Relaxed surfaces of ZrHfS2O2 (Pmma)

Miller indices refer to the conventional cell with roughly a = 5.0 Å, b = 5.0 Å, c = 6.3 Å. A slab's termination, or an adsorbate's site, needn't be the most stable one. Unless it was free, the lattice is the bulk crystal's, which may come from another functional.

A (001) slab (4 Hf, 8 O, 8 S and 4 Zr atoms), relaxed in r2SCAN:
24
Lattice="5.0701 0 0 0 5.0693 0 0 0 26.1053" pbc="T T F"
S 1.268 0 7.398
S 3.803 2.535 7.388
Zr 3.803 0 8.602
Hf 1.268 2.535 8.66
O 2.536 1.277 9.872
O 5.069 1.277 9.872
O 2.536 3.792 9.872
O 5.069 3.792 9.872
Zr 1.268 0 11.127
Hf 3.803 2.535 11.104
S 3.803 0 12.226
S 1.268 2.535 12.24
S 1.268 0 13.879
S 3.803 2.535 13.866
Zr 3.803 0 14.978
Hf 1.268 2.535 15.001
O 0.001 1.277 16.233
O 2.534 1.277 16.233
O 0.001 3.792 16.233
O 2.534 3.792 16.233
Hf 3.803 2.535 17.445
Zr 1.268 0 17.503
S 3.803 0 18.707
S 1.268 2.535 18.717
